Relaxed structures from a DFT study of the gas-phase ligand exchange AlF3 + Al(CH3)2Cl → AlClF2 + Al(CH3)2F

They can include metastable forms and fragments. Learned potentials proposed many of the starting structures.

The products' complex (2 Al, 2 C, 1 Cl, 3 F and 6 H atoms, singlet), relaxed in ωB97X-D3(BJ):
14
pbc="F F F"
Al -1.024 -1.895 -0.982
F 0.38 -0.841 -1.278
F -1.307 -0.798 0.393
F -2.167 -1.67 -2.139
Al 0.155 0.345 0.153
C 1.481 -0.07 1.495
H 1.581 -1.158 1.644
H 1.226 0.377 2.471
H 2.475 0.318 1.214
C -0.485 2.03 -0.543
H 0.33 2.608 -1.012
H -0.912 2.664 0.253
H -1.268 1.884 -1.305
Cl -0.467 -3.794 -0.365

An intermediate (2 Al, 2 C, 1 Cl, 3 F and 6 H atoms, singlet), relaxed in ωB97X-D3(BJ):
14
pbc="F F F"
Al 1.41 0.809 1.897
F 1.216 2.351 2.432
F 2.688 -0.1 2.388
F 1.286 0.768 0.125
Al -0.258 -0.149 -0.323
C 0.241 -1.89 -0.998
H -0.609 -2.592 -0.966
H 1.06 -2.334 -0.408
H 0.577 -1.836 -2.047
C -1.573 1.129 -0.933
H -2.59 0.705 -0.892
H -1.39 1.431 -1.978
H -1.57 2.042 -0.316
Cl -0.489 -0.333 2.018

The reactants' complex (2 Al, 2 C, 1 Cl, 3 F and 6 H atoms, singlet), relaxed in ωB97X-D3(BJ):
14
pbc="F F F"
Al -0.332 -0.432 -1.909
F 0.027 1.225 -1.341
F 1.033 -1.123 -2.524
F -1.727 -0.437 -2.784
Al -0.284 0.85 0.415
C 1.298 1.014 1.5
H 1.15 0.557 2.492
H 1.555 2.073 1.666
H 2.168 0.527 1.031
C -0.6 -1.213 -0.026
H -1.192 -1.075 0.899
H -1.273 -1.916 -0.559
H 0.311 -1.769 0.242
Cl -2.133 1.717 0.9
